Relaxed surfaces of SrLa2WO7 (P21/c)

Miller indices refer to the conventional cell with roughly a = 9.0 Å, b = 5.8 Å, c = 12.8 Å, beta = 105.2°. A slab's termination, or an adsorbate's site, needn't be the most stable one. Unless it was free, the lattice is the bulk crystal's, which may come from another functional.

A (100) slab (16 La, 56 O, 8 Sr and 8 W atoms), relaxed in r2SCAN:
88
Lattice="5.7871 0 0 0 12.6757 0 0 0 32.9122" pbc="T T F"
O 3.229 4.419 7.824
O 5.452 10.757 7.824
Sr 5.624 5.118 8.027
Sr 3.056 11.456 8.027
O 1.065 3.598 9.438
O 1.561 6.155 9.362
O 1.829 9.936 9.438
O 1.332 12.493 9.362
W 2.728 4.527 9.576
W 0.165 10.864 9.576
O 4.238 5.881 9.735
O 4.443 12.218 9.735
O 3.762 3.12 10.203
O 4.918 9.458 10.203
La 5.723 1.547 10.431
La 2.957 7.884 10.431
O 2.438 4.928 11.537
O 0.455 11.266 11.537
La 0.087 5.658 11.581
La 2.807 11.996 11.581
O 1.497 1.255 12.1
O 1.397 7.593 12.1
O 4.319 0.987 12.253
O 4.362 7.325 12.253
O 5.521 3.551 12.733
O 3.16 9.889 12.733
La 3.012 2.967 12.761
La 5.669 9.305 12.761
La 0.098 0.579 13.924
La 2.795 6.917 13.924
O 0.661 5.555 14.248
O 2.232 11.893 14.248
O 3.82 4.809 14.363
O 4.861 11.147 14.363
W 5.583 3.911 14.638
W 3.098 10.248 14.638
O 1.326 2.814 14.8
O 1.567 9.152 14.8
O 4.393 2.355 14.918
O 4.287 8.693 14.918
Sr 2.961 0.577 16.377
Sr 5.72 6.915 16.377
O 0.306 0.205 16.453
Sr 2.826 4.04 16.535
O 5.481 4.412 16.46
O 2.588 6.543 16.453
Sr 0.067 10.378 16.535
O 3.2 10.75 16.46
O 1.394 2.262 17.994
O 1.5 8.6 17.994
O 4.461 1.803 18.112
O 4.22 8.141 18.112
W 0.204 0.707 18.275
W 2.689 7.044 18.275
O 0.926 6.146 18.549
O 1.967 12.484 18.549
O 3.555 5.4 18.664
O 5.126 11.738 18.664
La 5.689 4.038 18.988
La 2.992 10.376 18.988
O 0.267 1.066 20.179
La 2.776 1.651 20.151
O 2.627 7.404 20.179
La 0.118 7.988 20.151
O 1.469 3.63 20.659
O 1.425 9.968 20.659
O 4.29 3.362 20.812
O 4.391 9.7 20.812
La 2.98 5.297 21.331
La 5.7 11.635 21.331
O 5.332 6.027 21.375
O 3.349 12.365 21.375
La 0.064 3.071 22.481
La 2.83 9.408 22.481
O 2.025 1.497 22.709
O 0.869 7.835 22.709
O 1.344 5.075 23.177
O 1.55 11.412 23.177
W 3.059 0.091 23.336
W 5.622 6.428 23.336
O 4.722 1.02 23.474
O 4.455 4.8 23.55
O 3.958 7.357 23.474
O 4.226 11.138 23.55
Sr 2.731 5.837 24.885
Sr 0.163 12.175 24.885
O 2.558 0.198 25.088
O 0.335 6.536 25.088

A (011) slab (16 La, 56 O, 8 Sr and 8 W atoms), relaxed in r2SCAN:
88
Lattice="8.8489 0 0 -3.307 13.5361 0 0 0 25.2364" pbc="T T F"
O 6.215 0.538 7.76
O 5.895 6.329 7.848
O 1.465 6.425 7.896
La 3.445 5.371 8.231
O 0.511 0.665 8.307
Sr -0.547 5.149 8.347
Sr -2.267 11.689 8.28
La 1.899 11.934 8.319
O 2.72 9.922 8.496
O 7.498 2.694 8.641
O 5.859 9.15 8.608
O 4.247 3.263 8.664
W 7.626 0.872 8.847
O -0.089 10.383 8.994
O 4.282 12.379 9.109
O 1.477 3.923 9.27
W 5.943 7.467 9.285
La 1.316 8.249 9.347
O -0.244 12.877 9.283
La 2.743 1.709 9.445
O 3.954 7.291 9.413
O -1.064 7.28 9.557
La 4.22 10.15 10.332
La 5.82 3.402 10.428
O 5.801 5.713 10.466
O -2.127 11.321 10.64
O 1.691 11.552 10.647
O 7.314 1.024 10.679
W -0.239 11.241 10.698
O 1.287 6.157 10.995
O -0.57 4.194 11.128
W 1.319 4.315 11.097
O 4.381 1.659 11.151
O 3.27 4.344 11.215
O 5.729 8.249 11.191
O 2.673 8.746 11.348
O 1.444 2.23 11.44
O -0.132 9.673 11.625
La 3.865 6.689 11.848
Sr -1.169 6.498 11.978
Sr -2.751 13.298 11.961
La 2.217 13.369 12.121
O 4.215 11.718 12.203
O -0.287 12.49 12.154
O 1.327 4.292 13.033
La 3.325 2.641 13.115
O 5.829 3.521 13.083
Sr -0.556 2.712 13.275
Sr -2.138 9.512 13.259
La 1.677 9.321 13.389
O 5.674 6.337 13.611
O 7.405 0.244 13.796
O 2.869 7.265 13.888
O -0.187 7.762 14.045
O 2.271 11.667 14.022
O 4.467 0.815 14.086
W 4.222 11.695 14.139
O -2.737 11.816 14.109
O 4.255 9.853 14.242
W 5.781 4.769 14.539
O 1.535 1.45 14.557
O 3.851 4.459 14.589
O 7.669 4.69 14.596
O -0.26 10.298 14.771
La -0.278 12.608 14.808
La 1.322 5.86 14.904
O 6.606 8.731 15.679
La 6.106 0.765 15.792
O 1.588 8.719 15.824
La 4.226 7.761 15.89
O 5.786 3.133 15.954
W -0.401 8.543 15.951
O 4.065 12.087 15.966
O 1.26 3.632 16.127
O 5.631 5.627 16.243
W 1.223 1.603 16.39
O -0.317 6.861 16.629
O 1.295 12.748 16.572
O -1.956 13.316 16.595
O 2.822 6.089 16.74
O 8.338 1.809 16.929
La 3.643 4.077 16.918
Sr 6.089 10.861 16.889
Sr -1.04 4.321 16.957
La 2.097 10.639 17.005
O 4.076 9.586 17.341
O -0.353 9.681 17.389
O 2.634 1.937 17.477

A (110) slab (24 La, 84 O, 12 Sr and 12 W atoms), relaxed in r2SCAN:
132
Lattice="10.5732 0 0 -2.7677 12.3698 0 0 0 30.8225" pbc="T T F"
O 4.996 1.53 8.073
La 7.211 2.484 8.293
O 2.29 2.595 8.584
O -0.412 5.774 8.647
O 4.388 4.24 8.747
Sr 1.964 5.12 8.813
O 9.755 2.922 8.878
O 7.737 4.662 8.857
O 7.595 0.681 9.338
W 3.969 2.545 9.28
La 8.404 7.546 9.283
O 6.283 7.038 9.546
La 2.871 11.876 9.687
W 9.451 4.47 9.774
O 2.306 9.583 10.104
O 3.568 0.705 10.247
O 7.786 9.645 10.285
O 5.735 2.597 10.366
O 2.248 6.978 10.383
La 4.554 8.19 10.493
O -0.24 8.563 10.531
Sr 1.01 1.953 10.67
O 5.148 10.511 10.717
O 0.47 4.389 10.814
La 6.322 4.934 10.867
Sr -0.757 11.01 10.899
O 3.194 3.248 10.982
O 8.683 6.036 10.98
O 7.437 12.16 11.04
O 8.461 3.469 11.143
W 1.406 8.441 11.396
La 8.148 1.132 11.685
W 6.773 10.486 11.672
O 6.039 0.065 11.798
O 4.668 6.227 11.786
La 2.576 5.265 12.244
O 6.276 8.711 12.347
O 0.916 9.989 12.441
La 4.43 1.678 12.548
O 3.076 8.49 12.477
O 0.742 7.129 12.64
O 1.961 0.918 12.864
Sr 8.775 7.887 12.903
O -2.232 10.326 12.861
O 5.804 11.427 13.114
O 9.992 2.006 13.164
Sr 9.532 4.497 13.155
O 7.036 5.196 13.373
La 3.381 10.681 13.424
O 6.881 2.341 13.594
O 4.664 3.871 13.564
O 1.44 3.635 13.732
La 5.232 7.07 13.949
W 0.976 1.843 14.21
O 1.774 12.34 14.166
O 3.111 6.124 14.321
La -0.265 11.146 14.408
W 6.352 3.885 14.552
O 0.461 0.149 15.046
O -0.771 8.899 14.953
O -0.952 6.343 15.11
La 1.391 7.511 15.099
O 4.632 9.1 15.055
O 7.31 7.892 15.201
Sr 6.795 10.357 15.174
O 2.558 1.839 15.354
O 2.08 9.822 15.468
Sr 8.416 1.304 15.649
O 7.901 3.769 15.622
La 3.247 4.15 15.724
O 5.591 5.318 15.713
O 0.006 2.561 15.768
O 4.177 11.512 15.776
O 5.409 2.762 15.869
W -1.714 7.776 16.271
La 4.903 0.516 16.414
O 1.527 5.537 16.502
W 3.662 9.818 16.612
O 0.097 11.691 16.657
La -0.594 4.591 16.874
O 3.199 8.026 17.09
O 8.331 9.32 17.228
O -0.026 7.79 17.259
La 1.257 0.981 17.398
O 8.175 6.465 17.449
O 9.407 0.234 17.708
Sr 5.679 7.164 17.667
O 5.219 9.655 17.659
Sr 6.437 3.774 17.919
O 6.87 1.335 17.962
O 2.678 10.743 17.958
O 3.896 4.532 18.183
O 1.562 3.171 18.346
La 0.208 9.983 18.274
O 3.722 1.672 18.382
O 8.935 2.95 18.475
La 2.062 6.396 18.579
O -0.03 5.434 19.037
O -1.401 11.597 19.025
La 7.064 10.529 19.137
W 8.438 1.175 19.15
W 3.232 3.221 19.427
O 6.75 8.192 19.68
O 6.528 5.625 19.843
O 1.444 8.413 19.841
O 5.007 11.871 19.783
Sr 5.395 0.651 19.924
La 8.89 6.727 19.956
O 4.168 7.272 20.009
O 10.063 1.15 20.105
Sr 3.628 9.708 20.153
O 4.878 3.099 20.292
La 0.084 3.471 20.329
O 2.39 4.683 20.439
O 7.425 2.016 20.538
O -1.097 9.064 20.457
O 1.07 10.956 20.576
O 2.332 2.079 20.718
W 5.76 7.191 21.048
La -1 12.155 21.135
O 8.929 4.624 21.276
La 6.808 4.115 21.54
W 0.669 9.116 21.543
O 7.616 10.98 21.484
O 5.456 8.739 21.944
Sr 2.675 6.542 22.009
O 7.474 6.999 21.965
O 0.25 7.421 22.076
O 5.05 5.887 22.176
O 2.348 9.067 22.238
La 8 9.177 22.529
O -0.358 10.131 22.75

A (11-1) slab (24 La, 84 O, 12 Sr and 12 W atoms), relaxed in r2SCAN:
132
Lattice="10.5732 0 0 4.6381 12.607 0 0 0 28.7719" pbc="T T F"
O 14.705 11.567 7.923
La 5.281 6.718 8.053
O 9.604 8.755 8.098
O 4.56 9.035 8.123
La 8.177 0.361 8.211
O 7.143 4.967 8.186
Sr 6.557 10.648 8.318
O 10.604 12.534 8.401
O 3.146 6.354 8.456
O 12.456 10.074 8.467
O 4.763 3.846 8.672
Sr 9.541 4.305 8.701
O 1.409 3.464 8.822
La 4.448 1.496 8.939
La 11.889 7.75 8.921
O 7.034 8.203 8.957
O 9.873 1.851 9.131
O 2.025 0.653 9.16
W 14.172 10.242 9.165
O 6.999 2.382 9.297
O 9.638 6.583 9.391
W 6.406 4.12 9.665
W 8.782 8.365 9.654
W 1.017 2.064 9.943
O 8.306 10.225 10.066
O 5.543 5.921 10.194
O 13.166 11.862 10.168
O 5.115 10.648 10.32
La 3.174 4.855 10.389
O 13.721 8.878 10.453
La 10.752 11.163 10.562
O 10.452 8.808 10.656
O 4.591 0.432 10.839
O 7.895 4.431 10.79
O 12.109 6.427 10.837
O 2.568 2.544 11.016
O 10.617 3.481 11.094
O 5.377 3.536 11.224
Sr 5.655 8.377 11.315
O 8.126 7.582 11.396
O 0.464 0.922 11.494
Sr 8.552 2.06 11.5
La 7.171 11.979 11.507
La 9.981 5.759 11.712
Sr 14.2 11.515 12.45
La 12.645 8.037 12.543
O 6.955 0.284 12.579
O 3.88 6.055 12.699
O 12.023 10.346 12.655
La 4.973 1.764 12.806
Sr 6.391 5.374 12.775
O 6.611 10.127 12.788
O 9.502 11.142 12.844
O 2.9 0.752 13.322
La 1.293 2.552 13.29
O 10.559 7.347 13.292
O 12.062 4.962 13.442
La 8.792 8.876 13.415
O 4.123 9.291 13.438
O 8.782 4.882 13.751
O 9.372 2.1 13.894
O 6.75 3.165 13.903
O 6.407 7.832 13.93
W 11.09 11.536 13.899
O 3.686 3.541 14.055
W 3.193 5.359 14.306
W 5.683 9.578 14.466
O 5.19 11.396 14.717
O 13.042 7.105 14.842
O 5.439 0.231 14.878
W 8.359 3.401 14.873
O 12.7 11.773 14.869
O 10.668 10.055 15.021
O 4.753 5.647 15.334
O 7.388 9.976 15.33
La 10.658 6.062 15.357
O 1.338 1.579 15.45
O 8.891 7.591 15.48
La 7.583 12.386 15.482
O 9.948 3.796 15.928
La 9.839 0.567 15.966
O 2.265 4.811 15.984
Sr 13.058 9.563 15.997
O 7.426 4.591 16.117
O 4.996 8.883 16.073
O 7.856 2.047 16.193
La 6.804 6.901 16.229
Sr 5.249 3.423 16.322
La 9.469 9.179 17.06
Sr 6.259 0.271 17.272
O 3.774 1.408 17.277
La 1.706 2.959 17.265
O 11.323 7.355 17.376
Sr 3.221 6.56 17.457
O 14.073 11.402 17.548
O 8.832 11.457 17.678
O 6.308 12.393 17.756
O 10.221 1.899 17.933
O 7.34 8.51 17.935
O 11.554 10.506 17.981
O 8.997 6.129 18.116
La 8.698 3.775 18.21
O 5.729 6.059 18.319
La 5.703 10.082 18.383
O 3.762 4.29 18.452
O 6.284 3.076 18.604
O 3.334 9.017 18.578
O 11.144 4.712 18.706
W 3.221 0.267 18.829
W 10.667 6.573 19.118
W 13.044 10.817 19.107
O 9.812 8.354 19.38
O 12.45 12.556 19.475
O 4.938 0.48 19.641
O 2.213 1.678 19.612
W 5.278 4.696 19.607
La 10.363 0.834 19.833
O 12.415 6.735 19.815
La 7.561 7.188 19.851
O 7.467 11.473 19.95
Sr 9.908 10.632 20.071
O 4.113 11.092 20.1
O 6.994 4.864 20.305
O 5.73 8.584 20.316
O 8.846 2.404 20.371
Sr 2.319 4.29 20.454
La 6.635 1.97 20.561
O 4.316 5.902 20.649
O 12.307 9.971 20.585
O 9.846 6.183 20.674
La 3.595 8.22 20.719
O 4.745 3.371 20.848
